Relaxed structures from a DFT study of the etch step (*O)2SiF2 + HF(g) + NH3(g) → (*O)SiF3 + *OH + NH3(g) (HF breaking the Si-O back bond, with NH3 as the proton's relay) on α-quartz SiO2(0001) with 9.7 F per nm²

They can include metastable forms, forms that only their symmetry keeps from distorting, and reference structures, such as a clean host or a free molecule. Many lattices were held, and may come from another functional. Learned potentials proposed many of the starting structures, and made any amorphous part.

A slab (14 F, 14 H, 70 O and 35 Si atoms), relaxed in r2SCAN+rVV10 with the first 56 atoms held:
133
Lattice="12.8783 0 0 -6.4392 11.153 0 0 0 27.5" pbc="T T F"
O 4.898 0.035 6
H 0.004 0.703 6.009
O 0.299 1.628 6
H 8.283 2.296 6.009
O 8.578 3.221 6
H 3.683 3.89 6.009
O 3.978 4.815 6
H -0.916 5.483 6.009
O -0.621 6.408 6
H 7.363 7.076 6.009
O 7.658 8.001 6
H 2.764 8.669 6.009
O 3.058 9.595 6
H -1.836 10.263 6.009
H 6.634 0.006 6.192
H 2.035 1.599 6.192
H 10.314 3.192 6.192
H 5.714 4.786 6.192
H 1.115 6.379 6.192
H -3.484 7.972 6.192
H 4.794 9.565 6.192
O 7.541 0.274 6.441
O 2.942 1.867 6.441
O -1.658 3.46 6.441
O 6.621 5.053 6.441
O 2.022 6.647 6.441
O -2.578 8.24 6.441
O 5.701 9.833 6.441
Si 4.106 0.968 7.098
Si -0.493 2.562 7.098
Si 7.786 4.155 7.098
Si 3.187 5.748 7.098
Si -1.413 7.341 7.098
Si 6.866 8.935 7.098
Si 2.267 10.528 7.098
O 9.677 0.513 7.697
O 5.077 2.107 7.697
O 0.478 3.7 7.697
O 8.757 5.293 7.697
O 4.157 6.887 7.697
O -0.442 8.48 7.697
O -5.042 10.073 7.697
O -0.869 1.538 8.291
O 7.41 3.131 8.291
O 2.81 4.724 8.291
O -1.789 6.317 8.291
O 6.49 7.911 8.291
O 1.891 9.504 8.291
O -2.709 11.097 8.291
Si 10.744 0.739 8.89
Si 6.144 2.333 8.89
Si 1.545 3.926 8.89
Si -3.054 5.519 8.89
Si 5.225 7.113 8.89
Si 0.625 8.706 8.89
Si -3.974 10.299 8.89
O 6.641 0.92 9.489
O 2.042 2.514 9.489
O 10.321 4.107 9.489
O 5.722 5.7 9.488
O 1.123 7.294 9.488
O -3.477 8.887 9.489
O 4.802 10.48 9.489
O 10.046 1.574 10.087
O 5.446 3.168 10.087
O 0.847 4.761 10.087
O 9.126 6.355 10.087
O 4.526 7.947 10.087
O -0.073 9.541 10.087
O -4.673 11.134 10.086
Si 1.715 1.477 10.687
Si 9.994 3.071 10.687
Si 5.396 4.665 10.686
Si 0.796 6.258 10.686
Si -3.804 7.851 10.687
Si 4.476 9.444 10.686
Si -0.125 11.037 10.687
O 4.848 0.149 11.302
O 0.247 1.742 11.3
O 8.527 3.334 11.3
O 3.929 4.93 11.301
O -0.671 6.523 11.3
O 7.607 8.115 11.301
O 3.008 9.709 11.299
O 7.403 0.078 11.867
O 2.803 1.671 11.867
O -1.795 3.265 11.867
O 6.484 4.86 11.866
O 1.884 6.452 11.866
O -2.715 8.045 11.866
O 5.564 9.639 11.867
Si 4.113 0.968 12.489
Si -0.487 2.56 12.488
Si 7.793 4.154 12.487
Si 3.194 5.748 12.488
Si -1.406 7.341 12.488
Si 6.873 8.934 12.488
Si 2.274 10.526 12.487
O 9.69 0.507 13.093
O 5.089 2.103 13.093
O 0.491 3.693 13.092
O 8.772 5.287 13.091
O 4.17 6.882 13.094
O -0.429 8.474 13.094
O -5.027 10.067 13.092
O -0.867 1.552 13.689
O 7.412 3.147 13.689
O 2.814 4.738 13.688
O -1.784 6.331 13.688
O 6.493 7.927 13.689
O 1.895 9.516 13.686
O -2.705 11.112 13.69
Si 10.808 0.654 14.243
Si 6.209 2.249 14.243
Si 1.61 3.841 14.242
Si -2.989 5.435 14.242
Si 5.288 7.03 14.244
Si 0.692 8.62 14.242
Si -3.909 10.215 14.243
F 6.777 0.835 14.641
F 2.177 2.428 14.643
F 10.458 4.022 14.644
F 5.857 5.618 14.646
F 1.259 7.206 14.642
F -3.341 8.802 14.645
F 4.937 10.394 14.643
F 10.177 1.281 15.528
F 5.578 2.876 15.529
F 0.979 4.469 15.527
F 9.258 6.064 15.526
F 4.657 7.661 15.527
F 0.065 9.25 15.528
F -4.542 10.842 15.527

A slab (15 F, 18 H, 1 N, 70 O and 35 Si atoms), relaxed in r2SCAN+rVV10 with the first 56 atoms held:
139
Lattice="12.8783 0 0 -6.4392 11.153 0 0 0 27.5" pbc="T T F"
O 4.898 0.035 6
H 0.004 0.703 6.009
O 0.299 1.628 6
H 8.283 2.296 6.009
O 8.578 3.221 6
H 3.683 3.89 6.009
O 3.978 4.815 6
H -0.916 5.483 6.009
O -0.621 6.408 6
H 7.363 7.076 6.009
O 7.658 8.001 6
H 2.764 8.669 6.009
O 3.058 9.595 6
H -1.836 10.263 6.009
H 6.634 0.006 6.192
H 2.035 1.599 6.192
H 10.314 3.192 6.192
H 5.714 4.786 6.192
H 1.115 6.379 6.192
H -3.484 7.972 6.192
H 4.794 9.565 6.192
O 7.541 0.274 6.441
O 2.942 1.867 6.441
O -1.658 3.46 6.441
O 6.621 5.053 6.441
O 2.022 6.647 6.441
O -2.578 8.24 6.441
O 5.701 9.833 6.441
Si 4.106 0.968 7.098
Si -0.493 2.562 7.098
Si 7.786 4.155 7.098
Si 3.187 5.748 7.098
Si -1.413 7.341 7.098
Si 6.866 8.935 7.098
Si 2.267 10.528 7.098
O 9.677 0.513 7.697
O 5.077 2.107 7.697
O 0.478 3.7 7.697
O 8.757 5.293 7.697
O 4.157 6.887 7.697
O -0.442 8.48 7.697
O -5.042 10.073 7.697
O -0.869 1.538 8.291
O 7.41 3.131 8.291
O 2.81 4.724 8.291
O -1.789 6.317 8.291
O 6.49 7.911 8.291
O 1.891 9.504 8.291
O -2.709 11.097 8.291
Si 10.744 0.739 8.89
Si 6.144 2.333 8.89
Si 1.545 3.926 8.89
Si -3.054 5.519 8.89
Si 5.225 7.113 8.89
Si 0.625 8.706 8.89
Si -3.974 10.299 8.89
O 6.601 0.918 9.517
O 2.044 2.521 9.509
O 10.32 4.105 9.486
O 5.716 5.696 9.476
O 1.121 7.291 9.483
O -3.427 8.893 9.464
O 4.814 10.483 9.482
O 10.035 1.572 10.084
O 5.439 3.175 10.081
O 0.832 4.76 10.078
O 9.132 6.361 10.084
O 4.545 7.953 10.096
O -0.077 9.532 10.089
O -4.685 11.13 10.078
Si 1.71 1.467 10.695
Si 9.985 3.07 10.68
Si 5.376 4.67 10.676
Si 0.772 6.255 10.673
Si -3.791 7.87 10.662
Si 4.508 9.454 10.692
Si -0.168 11.021 10.705
O 7.611 8.183 11.205
O 4.81 0.073 11.349
O 0.23 1.74 11.286
O 8.515 3.347 11.287
O 3.913 4.95 11.294
O -0.699 6.519 11.277
O 3.029 9.725 11.288
O 7.384 0.061 11.872
O 2.78 1.625 11.891
O -1.816 3.255 11.872
O 6.465 4.87 11.857
O 1.844 6.447 11.869
O -2.732 8.038 11.876
O 5.592 9.675 11.87
Si -0.501 2.548 12.478
Si 7.779 4.175 12.464
Si 3.162 5.753 12.483
Si -1.422 7.33 12.477
Si 6.913 8.938 12.461
Si 2.276 10.53 12.465
Si 4.028 0.839 12.559
O 9.662 0.524 13.095
O 5.057 1.992 13.117
O 0.467 3.687 13.085
O 8.754 5.291 13.095
O 4.091 6.899 13.12
O -0.407 8.437 13.082
O -4.951 9.996 13.123
O 6.494 7.773 13.491
O -0.877 1.543 13.685
O 7.381 3.156 13.66
O 2.791 4.728 13.673
O -1.784 6.314 13.679
O 1.917 9.503 13.665
O -2.798 11.043 13.777
Si 10.798 0.645 14.231
Si 6.217 2.213 14.184
Si 1.569 3.869 14.24
Si -3.002 5.44 14.239
Si 5.292 7.013 14.191
Si 0.736 8.573 14.194
Si -4.083 10.019 14.541
F 6.861 0.82 14.615
F 5.776 5.571 14.619
F 1.304 7.177 14.634
F 4.904 10.377 14.625
F 2.137 2.486 14.724
F 10.422 4.022 14.657
F -2.89 8.943 14.834
H 4.499 0.004 15.257
F -5.158 9.101 15.367
F 10.174 1.268 15.529
F 5.609 2.732 15.545
F 0.914 4.55 15.491
F 9.26 6.086 15.524
F 4.762 7.708 15.489
F 0.129 9.206 15.512
F 2.229 0.028 15.669
N -1.657 11.079 16.274
H 5.759 0.186 16.39
H -1.786 10.1 16.526
H 4.153 0.519 16.81

A slab (15 F, 18 H, 1 N, 70 O and 35 Si atoms), relaxed in r2SCAN+rVV10 with the first 56 atoms held:
139
Lattice="12.8783 0 0 -6.4392 11.153 0 0 0 27.5" pbc="T T F"
O 4.898 0.035 6
H 0.004 0.703 6.009
O 0.299 1.628 6
H 8.283 2.296 6.009
O 8.578 3.221 6
H 3.683 3.89 6.009
O 3.978 4.815 6
H -0.916 5.483 6.009
O -0.621 6.408 6
H 7.363 7.076 6.009
O 7.658 8.001 6
H 2.764 8.669 6.009
O 3.058 9.595 6
H -1.836 10.263 6.009
H 6.634 0.006 6.192
H 2.035 1.599 6.192
H 10.314 3.192 6.192
H 5.714 4.786 6.192
H 1.115 6.379 6.192
H -3.484 7.972 6.192
H 4.794 9.565 6.192
O 7.541 0.274 6.441
O 2.942 1.867 6.441
O -1.658 3.46 6.441
O 6.621 5.053 6.441
O 2.022 6.647 6.441
O -2.578 8.24 6.441
O 5.701 9.833 6.441
Si 4.106 0.968 7.098
Si -0.493 2.562 7.098
Si 7.786 4.155 7.098
Si 3.187 5.748 7.098
Si -1.413 7.341 7.098
Si 6.866 8.935 7.098
Si 2.267 10.528 7.098
O 9.677 0.513 7.697
O 5.077 2.107 7.697
O 0.478 3.7 7.697
O 8.757 5.293 7.697
O 4.157 6.887 7.697
O -0.442 8.48 7.697
O -5.042 10.073 7.697
O -0.869 1.538 8.291
O 7.41 3.131 8.291
O 2.81 4.724 8.291
O -1.789 6.317 8.291
O 6.49 7.911 8.291
O 1.891 9.504 8.291
O -2.709 11.097 8.291
Si 10.744 0.739 8.89
Si 6.144 2.333 8.89
Si 1.545 3.926 8.89
Si -3.054 5.519 8.89
Si 5.225 7.113 8.89
Si 0.625 8.706 8.89
Si -3.974 10.299 8.89
O 6.645 0.921 9.484
O 2.051 2.527 9.52
O 10.33 4.111 9.49
O 5.715 5.699 9.485
O 1.111 7.29 9.492
O -3.447 8.888 9.467
O 4.811 10.49 9.51
O 10.032 1.575 10.078
O 5.442 3.171 10.083
O 0.811 4.756 10.068
O 9.125 6.366 10.083
O 4.527 7.948 10.087
O -0.079 9.541 10.082
O -4.664 11.135 10.092
Si 1.739 1.474 10.714
Si 9.987 3.07 10.678
Si 5.376 4.665 10.68
Si 0.748 6.246 10.67
Si -3.788 7.87 10.673
Si 4.472 9.441 10.694
Si -0.147 11.039 10.678
O 4.829 0.164 11.279
O 0.259 1.733 11.314
O 8.515 3.354 11.273
O 3.905 4.935 11.287
O -0.721 6.513 11.281
O 7.626 8.2 11.256
O 2.996 9.707 11.287
O 7.386 0.072 11.859
O 2.809 1.643 11.91
O -1.813 3.24 11.87
O 6.464 4.875 11.859
O 1.813 6.413 11.87
O -2.73 8.053 11.879
O 5.538 9.602 11.905
Si 4.131 0.935 12.535
Si -0.499 2.54 12.49
Si 7.796 4.194 12.452
Si 3.129 5.714 12.473
Si -1.416 7.351 12.479
Si 6.827 8.836 12.501
Si 2.26 10.528 12.47
O 8.787 5.33 13.032
O 9.674 0.513 13.071
O 5.138 2.118 13.059
O 0.446 3.686 13.116
O 4.037 6.876 13.115
O -0.401 8.461 13.066
O -5.168 9.864 13.388
O 6.454 7.636 13.513
O -0.882 1.534 13.695
O 7.447 3.214 13.684
O 2.783 4.688 13.667
O -1.79 6.369 13.709
O 1.905 9.522 13.684
O -2.613 11.082 13.731
Si 10.772 0.661 14.237
Si 6.266 2.263 14.187
Si -3.01 5.467 14.217
Si 5.207 6.931 14.215
Si 0.706 8.612 14.219
Si 1.562 3.847 14.262
F 6.91 0.867 14.562
F 10.419 4.057 14.647
H 4.19 0.08 14.691
F 2.116 2.457 14.74
F 5.653 5.489 14.664
F 1.272 7.209 14.651
F 4.88 10.405 14.679
Si -4.671 9.745 14.915
F -3.338 8.922 15.068
F 10.126 1.313 15.506
F 5.657 2.807 15.53
F 0.935 4.543 15.517
F 9.191 6.099 15.481
F 4.685 7.669 15.49
F 0.069 9.244 15.509
F -4.583 11.136 15.626
F 7.168 8.946 15.789
N 4.598 0.17 16.226
H 5.572 0.357 16.433
H -2.053 10.411 16.618
H 4.031 0.859 16.708

A slab (15 F, 18 H, 1 N, 70 O and 35 Si atoms), relaxed in r2SCAN+rVV10 with the first 56 atoms held:
139
Lattice="12.8783 0 0 -6.4392 11.153 0 0 0 27.5" pbc="T T F"
O 4.898 0.035 6
H 0.004 0.703 6.009
O 0.299 1.628 6
H 8.283 2.296 6.009
O 8.578 3.221 6
H 3.683 3.89 6.009
O 3.978 4.815 6
H -0.916 5.483 6.009
O -0.621 6.408 6
H 7.363 7.076 6.009
O 7.658 8.001 6
H 2.764 8.669 6.009
O 3.058 9.595 6
H -1.836 10.263 6.009
H 6.634 0.006 6.192
H 2.035 1.599 6.192
H 10.314 3.192 6.192
H 5.714 4.786 6.192
H 1.115 6.379 6.192
H -3.484 7.972 6.192
H 4.794 9.565 6.192
O 7.541 0.274 6.441
O 2.942 1.867 6.441
O -1.658 3.46 6.441
O 6.621 5.053 6.441
O 2.022 6.647 6.441
O -2.578 8.24 6.441
O 5.701 9.833 6.441
Si 4.106 0.968 7.098
Si -0.493 2.562 7.098
Si 7.786 4.155 7.098
Si 3.187 5.748 7.098
Si -1.413 7.341 7.098
Si 6.866 8.935 7.098
Si 2.267 10.528 7.098
O 9.677 0.513 7.697
O 5.077 2.107 7.697
O 0.478 3.7 7.697
O 8.757 5.293 7.697
O 4.157 6.887 7.697
O -0.442 8.48 7.697
O -5.042 10.073 7.697
O -0.869 1.538 8.291
O 7.41 3.131 8.291
O 2.81 4.724 8.291
O -1.789 6.317 8.291
O 6.49 7.911 8.291
O 1.891 9.504 8.291
O -2.709 11.097 8.291
Si 10.744 0.739 8.89
Si 6.144 2.333 8.89
Si 1.545 3.926 8.89
Si -3.054 5.519 8.89
Si 5.225 7.113 8.89
Si 0.625 8.706 8.89
Si -3.974 10.299 8.89
O 6.626 0.916 9.493
O 2.036 2.511 9.478
O 10.324 4.106 9.488
O 5.726 5.699 9.482
O 1.118 7.29 9.485
O -3.479 8.884 9.483
O 4.804 10.479 9.476
O 10.049 1.574 10.091
O 5.449 3.169 10.085
O 0.853 4.759 10.092
O 9.128 6.351 10.089
O 4.534 7.952 10.09
O -0.074 9.533 10.091
O -4.68 11.135 10.076
Si 1.712 1.474 10.68
Si 10.002 3.071 10.687
Si 5.397 4.665 10.679
Si 0.806 6.255 10.683
Si -3.817 7.853 10.684
Si 4.51 9.451 10.691
Si -0.15 11.031 10.689
O 4.825 0.12 11.31
O 0.238 1.746 11.28
O 8.536 3.336 11.305
O 3.931 4.935 11.291
O -0.656 6.505 11.32
O 7.6 8.1 11.301
O 3.037 9.725 11.305
O 2.801 1.693 11.848
O -2.704 8.036 11.847
O 7.392 0.071 11.86
O -1.79 3.274 11.87
O 6.484 4.853 11.865
O 1.896 6.468 11.859
O 5.604 9.671 11.851
Si 4.064 0.926 12.5
Si -0.481 2.549 12.48
Si 7.777 4.131 12.488
Si 3.208 5.762 12.476
Si -1.408 7.344 12.472
Si 6.945 9.008 12.492
Si 2.283 10.552 12.466
O -4.915 10.101 13.024
O 9.664 0.549 13.091
O 5.073 2.067 13.074
O 0.502 3.677 13.093
O 8.754 5.259 13.127
O 4.185 6.897 13.073
O -0.428 8.467 13.106
O -0.871 1.545 13.679
O 7.394 3.114 13.68
O 2.819 4.759 13.68
O -1.79 6.354 13.705
O 6.494 8 13.687
O 1.91 9.538 13.679
O -2.769 11.113 13.699
Si 10.799 0.658 14.231
Si 6.179 2.217 14.223
Si 1.626 3.847 14.231
Si -2.962 5.395 14.211
Si 5.314 7.074 14.209
Si 0.743 8.592 14.191
Si -3.965 10.274 14.449
F 10.511 3.997 14.616
F 5.906 5.665 14.611
F 1.313 7.177 14.585
F -3.697 8.664 14.567
F 4.857 10.374 14.628
F 6.757 0.813 14.655
F 2.215 2.46 14.676
F -5.184 10.939 15.25
F 10.184 1.298 15.525
F 5.566 2.865 15.512
F 0.976 4.497 15.505
F 4.653 7.65 15.512
F 9.353 5.992 15.572
F 0.131 9.133 15.551
F -3.045 10.41 15.938
H -2.723 7.483 16.429
H -2.592 9.179 16.531
H -1.226 8.189 16.677
N -2.219 8.235 16.908
H -2.348 8.159 17.911

A slab (15 F, 18 H, 1 N, 70 O and 35 Si atoms), relaxed in r2SCAN+rVV10 with the first 56 atoms held:
139
Lattice="12.8783 0 0 -6.4392 11.153 0 0 0 27.5" pbc="T T F"
O 4.898 0.035 6
H 0.004 0.703 6.009
O 0.299 1.628 6
H 8.283 2.296 6.009
O 8.578 3.221 6
H 3.683 3.89 6.009
O 3.978 4.815 6
H -0.916 5.483 6.009
O -0.621 6.408 6
H 7.363 7.076 6.009
O 7.658 8.001 6
H 2.764 8.669 6.009
O 3.058 9.595 6
H -1.836 10.263 6.009
H 6.634 0.006 6.192
H 2.035 1.599 6.192
H 10.314 3.192 6.192
H 5.714 4.786 6.192
H 1.115 6.379 6.192
H -3.484 7.972 6.192
H 4.794 9.565 6.192
O 7.541 0.274 6.441
O 2.942 1.867 6.441
O -1.658 3.46 6.441
O 6.621 5.053 6.441
O 2.022 6.647 6.441
O -2.578 8.24 6.441
O 5.701 9.833 6.441
Si 4.106 0.968 7.098
Si -0.493 2.562 7.098
Si 7.786 4.155 7.098
Si 3.187 5.748 7.098
Si -1.413 7.341 7.098
Si 6.866 8.935 7.098
Si 2.267 10.528 7.098
O 9.677 0.513 7.697
O 5.077 2.107 7.697
O 0.478 3.7 7.697
O 8.757 5.293 7.697
O 4.157 6.887 7.697
O -0.442 8.48 7.697
O -5.042 10.073 7.697
O -0.869 1.538 8.291
O 7.41 3.131 8.291
O 2.81 4.724 8.291
O -1.789 6.317 8.291
O 6.49 7.911 8.291
O 1.891 9.504 8.291
O -2.709 11.097 8.291
Si 10.744 0.739 8.89
Si 6.144 2.333 8.89
Si 1.545 3.926 8.89
Si -3.054 5.519 8.89
Si 5.225 7.113 8.89
Si 0.625 8.706 8.89
Si -3.974 10.299 8.89
O 6.625 0.917 9.494
O 2.035 2.51 9.48
O 10.327 4.107 9.488
O 5.724 5.698 9.48
O 1.128 7.294 9.488
O -3.481 8.881 9.473
O 4.799 10.476 9.474
O 10.05 1.574 10.091
O 5.45 3.171 10.087
O 0.86 4.762 10.093
O 9.121 6.348 10.085
O 4.539 7.95 10.095
O -0.079 9.535 10.087
O -4.678 11.134 10.079
Si 1.712 1.474 10.682
Si 10.003 3.072 10.685
Si 5.402 4.667 10.681
Si 0.815 6.259 10.688
Si -3.809 7.851 10.676
Si 4.504 9.452 10.691
Si -0.149 11.03 10.689
O 4.825 0.124 11.309
O 0.237 1.741 11.284
O 8.536 3.339 11.302
O 3.943 4.941 11.308
O -0.646 6.508 11.318
O 7.608 8.103 11.299
O 3.035 9.716 11.313
O -2.687 8.037 11.823
O 5.605 9.68 11.846
O 7.393 0.068 11.859
O 2.8 1.692 11.853
O -1.794 3.269 11.873
O 6.492 4.863 11.862
O 1.907 6.464 11.865
Si 4.067 0.93 12.5
Si -0.484 2.546 12.481
Si 7.784 4.138 12.486
Si 3.208 5.754 12.494
Si -1.398 7.35 12.473
Si 6.952 9.025 12.472
Si 2.272 10.536 12.477
O -4.908 10.127 12.999
O 9.662 0.537 13.092
O 5.071 2.069 13.083
O 0.498 3.674 13.095
O 8.758 5.267 13.123
O 4.181 6.886 13.119
O -0.431 8.48 13.1
O -0.873 1.539 13.683
O 7.395 3.123 13.676
O 2.818 4.74 13.689
O -1.784 6.344 13.688
O 6.5 8.029 13.685
O 1.899 9.529 13.687
O -2.762 11.114 13.703
Si 10.787 0.665 14.234
Si 6.184 2.225 14.226
Si 1.616 3.838 14.239
Si -2.962 5.414 14.215
Si 5.344 7.073 14.209
Si 0.704 8.618 14.231
F -3.678 8.537 14.368
Si -3.897 10.158 14.386
F 10.496 4.016 14.641
F 5.973 5.676 14.602
F 1.281 7.199 14.609
F 6.766 0.829 14.664
F 2.185 2.44 14.685
F 4.856 10.391 14.661
F -5.138 10.609 15.333
F 10.173 1.319 15.522
F 5.568 2.888 15.508
F 0.972 4.485 15.515
F 0.093 9.204 15.549
F 9.31 6.006 15.562
F 4.761 7.639 15.558
F -2.945 10.149 15.848
H -4.169 7.523 16.499
H -3.677 9.136 16.677
H 7.577 8.722 16.756
N -4.372 8.386 17.014
H -4.318 8.231 18.016

A slab (15 F, 18 H, 1 N, 70 O and 35 Si atoms), relaxed in r2SCAN+rVV10 with the first 56 atoms held:
139
Lattice="12.8783 0 0 -6.4392 11.153 0 0 0 27.5" pbc="T T F"
O 4.898 0.035 6
H 0.004 0.703 6.009
O 0.299 1.628 6
H 8.283 2.296 6.009
O 8.578 3.221 6
H 3.683 3.89 6.009
O 3.978 4.815 6
H -0.916 5.483 6.009
O -0.621 6.408 6
H 7.363 7.076 6.009
O 7.658 8.001 6
H 2.764 8.669 6.009
O 3.058 9.595 6
H -1.836 10.263 6.009
H 6.634 0.006 6.192
H 2.035 1.599 6.192
H 10.314 3.192 6.192
H 5.714 4.786 6.192
H 1.115 6.379 6.192
H -3.484 7.972 6.192
H 4.794 9.565 6.192
O 7.541 0.274 6.441
O 2.942 1.867 6.441
O -1.658 3.46 6.441
O 6.621 5.053 6.441
O 2.022 6.647 6.441
O -2.578 8.24 6.441
O 5.701 9.833 6.441
Si 4.106 0.968 7.098
Si -0.493 2.562 7.098
Si 7.786 4.155 7.098
Si 3.187 5.748 7.098
Si -1.413 7.341 7.098
Si 6.866 8.935 7.098
Si 2.267 10.528 7.098
O 9.677 0.513 7.697
O 5.077 2.107 7.697
O 0.478 3.7 7.697
O 8.757 5.293 7.697
O 4.157 6.887 7.697
O -0.442 8.48 7.697
O -5.042 10.073 7.697
O -0.869 1.538 8.291
O 7.41 3.131 8.291
O 2.81 4.724 8.291
O -1.789 6.317 8.291
O 6.49 7.911 8.291
O 1.891 9.504 8.291
O -2.709 11.097 8.291
Si 10.744 0.739 8.89
Si 6.144 2.333 8.89
Si 1.545 3.926 8.89
Si -3.054 5.519 8.89
Si 5.225 7.113 8.89
Si 0.625 8.706 8.89
Si -3.974 10.299 8.89
O 6.614 0.918 9.508
O 2.035 2.515 9.495
O 10.331 4.107 9.488
O 5.723 5.696 9.477
O 1.121 7.295 9.493
O -3.479 8.884 9.482
O 4.808 10.478 9.471
O 10.052 1.575 10.094
O 5.449 3.171 10.087
O 0.855 4.764 10.092
O 9.124 6.349 10.087
O 4.538 7.949 10.093
O -0.075 9.533 10.091
O -4.681 11.136 10.075
Si 1.709 1.47 10.689
Si 10.013 3.075 10.688
Si 5.396 4.668 10.677
Si 0.805 6.259 10.692
Si -3.812 7.852 10.684
Si 4.514 9.452 10.687
Si -0.156 11.024 10.697
O 4.821 0.094 11.334
O 0.239 1.736 11.299
O 8.547 3.35 11.309
O 3.934 4.936 11.301
O -0.651 6.511 11.333
O 7.602 8.1 11.299
O 3.036 9.727 11.288
O -2.694 8.037 11.836
O 5.603 9.674 11.85
O 7.387 0.066 11.87
O 2.798 1.671 11.864
O -1.781 3.272 11.873
O 6.485 4.865 11.858
O 1.895 6.465 11.872
Si 4.05 0.896 12.518
Si -0.481 2.546 12.495
Si 7.799 4.178 12.474
Si 3.21 5.764 12.485
Si -1.415 7.339 12.493
Si 6.949 9.012 12.486
Si 2.282 10.535 12.459
O -4.914 10.116 13.009
O 9.658 0.535 13.091
O 5.072 2.051 13.073
O 0.511 3.662 13.114
O 8.755 5.302 13.12
O 4.182 6.9 13.087
O -0.44 8.473 13.125
O -0.884 1.549 13.698
O 7.4 3.155 13.671
O 2.827 4.757 13.69
O -1.791 6.341 13.708
O 6.489 8.008 13.682
O 1.917 9.509 13.66
O -2.759 11.114 13.755
Si 10.79 0.651 14.234
Si 6.211 2.228 14.167
Si 1.637 3.844 14.245
Si 5.318 7.081 14.217
Si 0.724 8.61 14.213
Si -2.991 5.439 14.255
F -3.688 8.594 14.445
Si -3.952 10.188 14.44
F 6.807 0.83 14.632
F 10.459 4.015 14.623
F 5.897 5.664 14.619
F 4.859 10.374 14.64
F 2.246 2.462 14.695
F 1.273 7.207 14.663
F -5.144 10.867 15.273
F 10.15 1.276 15.526
F 5.595 2.788 15.52
F 1.004 4.483 15.531
F 4.662 7.653 15.523
F 0.154 9.274 15.536
F 9.28 6.007 15.582
F -3.039 10.215 15.94
H -1.967 10.96 16.48
H -0.276 10.996 16.583
H 5.339 1.271 16.806
N 5.322 0.265 16.978
H 5.269 0.076 17.974

A slab (15 F, 15 H, 70 O and 35 Si atoms), relaxed in r2SCAN+rVV10 with the first 56 atoms held:
135
Lattice="12.8783 0 0 -6.4392 11.153 0 0 0 27.5" pbc="T T F"
O 4.898 0.035 6
H 0.004 0.703 6.009
O 0.299 1.628 6
H 8.283 2.296 6.009
O 8.578 3.221 6
H 3.683 3.89 6.009
O 3.978 4.815 6
H -0.916 5.483 6.009
O -0.621 6.408 6
H 7.363 7.076 6.009
O 7.658 8.001 6
H 2.764 8.669 6.009
O 3.058 9.595 6
H -1.836 10.263 6.009
H 6.634 0.006 6.192
H 2.035 1.599 6.192
H 10.314 3.192 6.192
H 5.714 4.786 6.192
H 1.115 6.379 6.192
H -3.484 7.972 6.192
H 4.794 9.565 6.192
O 7.541 0.274 6.441
O 2.942 1.867 6.441
O -1.658 3.46 6.441
O 6.621 5.053 6.441
O 2.022 6.647 6.441
O -2.578 8.24 6.441
O 5.701 9.833 6.441
Si 4.106 0.968 7.098
Si -0.493 2.562 7.098
Si 7.786 4.155 7.098
Si 3.187 5.748 7.098
Si -1.413 7.341 7.098
Si 6.866 8.935 7.098
Si 2.267 10.528 7.098
O 9.677 0.513 7.697
O 5.077 2.107 7.697
O 0.478 3.7 7.697
O 8.757 5.293 7.697
O 4.157 6.887 7.697
O -0.442 8.48 7.697
O -5.042 10.073 7.697
O -0.869 1.538 8.291
O 7.41 3.131 8.291
O 2.81 4.724 8.291
O -1.789 6.317 8.291
O 6.49 7.911 8.291
O 1.891 9.504 8.291
O -2.709 11.097 8.291
Si 10.744 0.739 8.89
Si 6.144 2.333 8.89
Si 1.545 3.926 8.89
Si -3.054 5.519 8.89
Si 5.225 7.113 8.89
Si 0.625 8.706 8.89
Si -3.974 10.299 8.89
O 6.635 0.919 9.491
O 2.049 2.524 9.513
O 10.324 4.111 9.494
O 5.729 5.705 9.49
O 1.126 7.296 9.49
O -3.464 8.893 9.489
O 4.793 10.475 9.484
O 10.051 1.577 10.089
O 5.45 3.172 10.085
O 0.847 4.765 10.085
O 9.123 6.367 10.083
O 4.489 7.936 10.067
O -0.078 9.54 10.085
O -4.677 11.142 10.075
Si 1.721 1.471 10.701
Si 9.999 3.073 10.69
Si 5.403 4.667 10.686
Si 0.805 6.259 10.688
Si -3.8 7.864 10.692
Si 4.429 9.43 10.664
Si -0.14 11.035 10.685
O 2.95 9.715 11.245
O 4.83 0.143 11.299
O 0.249 1.747 11.305
O 8.532 3.336 11.304
O 3.939 4.93 11.306
O -0.66 6.519 11.309
O 7.616 8.168 11.301
O 7.376 0.085 11.877
O 2.794 1.646 11.902
O -1.794 3.27 11.874
O 6.496 4.873 11.861
O 1.897 6.453 11.867
O -2.709 8.04 11.872
O 5.475 9.59 11.874
Si 4.137 0.984 12.494
Si -0.482 2.567 12.489
Si 7.808 4.176 12.482
Si 3.209 5.753 12.491
Si -1.395 7.349 12.486
Si 6.849 8.982 12.47
Si 2.261 10.53 12.459
O 9.697 0.504 13.049
O 5.121 2.162 13.018
O -5.095 10.195 12.977
O 0.499 3.692 13.104
O 8.795 5.31 13.068
O 4.189 6.884 13.094
O -0.406 8.482 13.079
O 3.883 0.013 13.749
O -0.865 1.553 13.691
O 7.431 3.186 13.702
O 2.825 4.744 13.692
O -1.767 6.353 13.702
O 6.506 7.976 13.691
O 1.919 9.523 13.674
H -5.399 10.669 13.762
Si 10.785 0.67 14.222
Si 6.205 2.291 14.206
Si 1.62 3.852 14.249
Si -2.988 5.468 14.238
Si 5.313 7.061 14.236
Si 0.717 8.621 14.224
F 6.755 0.871 14.613
F 5.899 5.657 14.643
F 1.28 7.211 14.636
F 2.189 2.44 14.666
F 10.445 4.059 14.669
F 4.934 10.426 14.655
F -2.826 8.945 15.035
Si -2.961 10.503 15.133
F 10.124 1.307 15.487
F 5.532 2.904 15.479
F 0.987 4.482 15.532
F 9.235 6.123 15.499
F 4.665 7.681 15.519
F 0.087 9.264 15.506
F -4.451 10.832 15.527
F -2.058 11.039 16.289
